Relaxed point defects in Sc6Ta2C7 (Fm-3m)

Each is one defect in a periodic cell, named by the atoms that it adds and removes. Nearby atoms may have rearranged, and its site needn't be the most stable one. Unless it was free, the lattice is the bulk crystal's, which may come from another functional.

One interstitial H atom (C28HSc24Ta8, net moment 0.6 μB), relaxed in LDA with the lattice free:
61
Lattice="0 9.015 0 -9.015 0 0 0 0 9.015" pbc="T T T"
C -6.751 2.238 0.007
Sc -4.494 2.184 0.007
C -2.236 2.238 0.007
Sc -9.001 2.341 0.007
C -9.001 4.495 0.007
Sc -6.805 4.495 0.007
H -4.494 4.495 0.007
Sc -2.183 4.495 0.007
Sc -9.001 6.649 0.007
C -6.751 6.752 0.007
Sc -4.494 6.806 0.007
C -2.236 6.752 0.007
Sc -6.648 9.002 0.007
C -4.494 9.002 0.007
Sc -2.34 9.002 0.007
Sc -9.001 4.495 2.161
Sc -4.494 9.002 2.161
C -9.001 2.24 2.261
Ta -6.749 2.24 2.262
C -4.494 2.238 2.264
Ta -2.239 2.24 2.262
C -6.751 4.495 2.264
Sc -4.494 4.495 2.318
C -2.236 4.495 2.264
C -9.001 6.749 2.261
Ta -6.749 6.75 2.262
Ta -2.239 6.75 2.262
C -4.494 6.752 2.264
Sc -9.001 9.002 2.35
C -6.748 9.002 2.261
C -2.239 9.002 2.261
Sc -9.001 2.152 4.514
C -6.748 2.24 4.514
C -2.239 2.24 4.514
Sc -4.494 2.341 4.514
Sc -6.648 4.495 4.514
C -4.494 4.495 4.514
Sc -2.34 4.495 4.514
Sc -4.494 6.649 4.514
C -6.748 6.749 4.514
C -2.239 6.749 4.514
Sc -9.001 6.838 4.514
C -9.001 9.002 4.514
Sc -6.836 9.002 4.514
Sc -2.151 9.002 4.514
Sc -4.494 4.495 6.711
Sc -9.001 9.002 6.679
C -9.001 2.24 6.767
Ta -6.749 2.24 6.767
C -4.494 2.238 6.764
Ta -2.239 2.24 6.767
C -6.751 4.495 6.764
C -2.236 4.495 6.764
C -9.001 6.749 6.767
Ta -6.749 6.75 6.767
Ta -2.239 6.75 6.767
C -4.494 6.752 6.764
C -6.748 9.002 6.767
C -2.239 9.002 6.767
Sc -9.001 4.495 6.868
Sc -4.494 9.002 6.868
